Relaxed structures: P63/mmc Ru(10-10) on Fm-3m Cu(111)

5 cells of Ru(10-10) on 10 of Cu(111), with [2-42-3] along [2-31]; the film is strained by −0.6% and −3.7% in the plane and +1.5% along its normal. The learned potential PET-MAD placed the film on the substrate, for up to three pairs of terminations. DFT then relaxed up to 6 Å on each side of the interface, with the rest of the substrate held and the rest of the film rigid, and the same atoms of each slab alone.

The interface (Cu60Ru50), relaxed in r2SCAN+rVV10:
110
Lattice="-1.262 6.5574 0 -7.5718 -4.3716 0 0 0 35.84" pbc="T T F"
Cu -7.571 -1.462 6.759
Cu -5.047 -1.462 6.759
Cu -6.309 0.724 6.759
Cu -3.785 0.724 6.759
Cu -1.261 0.724 6.759
Cu -7.571 2.909 6.759
Cu -5.047 2.909 6.759
Cu -2.523 2.909 6.759
Cu -3.785 5.095 6.759
Cu -1.261 5.095 6.759
Cu -7.572 -2.92 8.787
Cu -6.31 -0.734 8.787
Cu -3.786 -0.734 8.787
Cu -7.572 1.452 8.787
Cu -5.048 1.452 8.787
Cu -2.524 1.452 8.787
Cu -6.31 3.638 8.787
Cu -3.786 3.638 8.787
Cu -1.262 3.638 8.787
Cu -2.524 5.823 8.787
Cu -7.567 -4.369 10.819
Cu -6.305 -2.184 10.819
Cu -3.781 -2.184 10.819
Cu -7.567 0.002 10.819
Cu -5.043 0.002 10.819
Cu -2.519 0.002 10.819
Cu -6.305 2.188 10.819
Cu -3.781 2.188 10.819
Cu -1.257 2.188 10.819
Cu -2.519 4.374 10.819
Cu -5.035 -1.47 12.849
Cu -2.518 -1.432 12.844
Cu -6.316 -3.638 12.879
Cu -7.579 -1.448 12.883
Cu -6.313 0.726 12.868
Cu -1.267 0.738 12.878
Cu -3.787 0.751 12.86
Cu -5.041 2.907 12.863
Cu -2.516 2.931 12.863
Cu -1.265 5.107 12.89
Cu -7.607 -2.92 14.935
Cu -6.243 -0.795 14.872
Cu -3.786 -0.674 14.87
Cu -1.271 -0.726 14.942
Cu -7.559 1.438 14.927
Cu -5.085 1.411 14.941
Cu -2.535 1.511 14.917
Cu -6.27 3.575 14.905
Cu -3.779 3.717 14.857
Cu -1.291 3.635 14.976
Cu -7.405 -0.17 16.816
Cu -3.921 2.365 16.798
Cu -6.263 -2.361 16.876
Cu -3.804 -2.018 16.859
Cu -2.557 0.111 16.907
Cu -8.8 2.09 16.943
Cu -6.392 2.064 17.222
Cu -1.235 2.187 17.232
Cu -2.552 4.387 17.205
Cu -4.948 0.106 17.267
Ru -6.128 -1.299 19.042
Ru -1.3 -0.006 19.04
Ru -8.163 0.438 19.006
Ru -3.268 1.728 19.006
Ru -5.312 3.48 19.031
Ru -7.728 2.822 19.746
Ru -3.706 -0.653 19.751
Ru -5.714 1.09 19.769
Ru -2.933 4.158 19.837
Ru -0.93 2.388 19.85
Ru -5.086 -2.192 21.324
Ru -4.331 2.604 21.345
Ru -7.103 -0.43 21.35
Ru -2.313 0.858 21.374
Ru -1.547 5.685 21.374
Ru -7.484 -2.843 22.119
Ru -2.688 -1.544 22.118
Ru -4.71 0.202 22.11
Ru -6.724 1.972 22.11
Ru -1.932 3.273 22.126
Ru -6.096 -1.316 23.706
Ru -1.3 -0.006 23.708
Ru -8.111 0.433 23.709
Ru -3.324 1.74 23.709
Ru -5.338 3.49 23.706
Ru -6.475 -3.722 24.512
Ru -3.698 -0.662 24.512
Ru -5.718 1.087 24.512
Ru -0.922 2.398 24.512
Ru -2.941 4.147 24.512
Ru -5.085 -2.194 26.09
Ru -7.104 -0.445 26.09
Ru -2.309 0.866 26.09
Ru -4.328 2.615 26.09
Ru -1.551 5.675 26.09
Ru -7.481 -2.851 26.883
Ru -2.685 -1.539 26.883
Ru -4.705 0.209 26.883
Ru -6.724 1.958 26.883
Ru -1.928 3.269 26.883
Ru -6.094 -1.319 28.416
Ru -1.299 -0.008 28.416
Ru -8.114 0.43 28.416
Ru -3.318 1.741 28.416
Ru -5.337 3.49 28.416
Ru -6.473 -3.726 29.137
Ru -3.696 -0.666 29.137
Ru -5.716 1.083 29.137
Ru -0.92 2.394 29.137
Ru -2.939 4.143 29.137

The strained slab of P63/mmc Ru(10-10) alone (Ru50), relaxed in r2SCAN+rVV10:
50
Lattice="-1.262 6.5574 0 -7.5718 -4.3716 0 0 0 24" pbc="T T F"
Ru -6.093 -1.319 6.919
Ru -1.297 -0.008 6.919
Ru -8.112 0.429 6.919
Ru -3.316 1.741 6.919
Ru -5.336 3.489 6.919
Ru -6.471 -3.724 7.678
Ru -3.695 -0.664 7.678
Ru -5.714 1.085 7.678
Ru -0.919 2.397 7.678
Ru -2.938 4.145 7.678
Ru -5.083 -2.194 9.224
Ru -7.102 -0.445 9.224
Ru -2.307 0.867 9.224
Ru -4.326 2.615 9.224
Ru -1.55 5.675 9.223
Ru -7.481 -2.849 10.016
Ru -2.686 -1.538 10.016
Ru -4.705 0.211 10.015
Ru -6.724 1.959 10.016
Ru -1.928 3.271 10.016
Ru -6.093 -1.319 11.591
Ru -1.298 -0.008 11.591
Ru -8.112 0.43 11.591
Ru -3.317 1.741 11.591
Ru -5.336 3.49 11.591
Ru -6.472 -3.723 12.396
Ru -3.696 -0.663 12.396
Ru -5.715 1.086 12.396
Ru -0.92 2.397 12.396
Ru -2.939 4.146 12.396
Ru -5.082 -2.195 13.974
Ru -7.101 -0.446 13.974
Ru -2.306 0.865 13.974
Ru -4.325 2.614 13.974
Ru -1.549 5.674 13.974
Ru -7.478 -2.852 14.767
Ru -2.683 -1.541 14.767
Ru -4.702 0.208 14.767
Ru -6.721 1.957 14.767
Ru -1.926 3.268 14.767
Ru -6.092 -1.32 16.3
Ru -1.296 -0.009 16.3
Ru -8.111 0.428 16.3
Ru -3.316 1.74 16.3
Ru -5.335 3.488 16.3
Ru -6.47 -3.727 17.02
Ru -3.694 -0.667 17.02
Ru -5.713 1.082 17.02
Ru -0.918 2.393 17.02
Ru -2.937 4.142 17.02
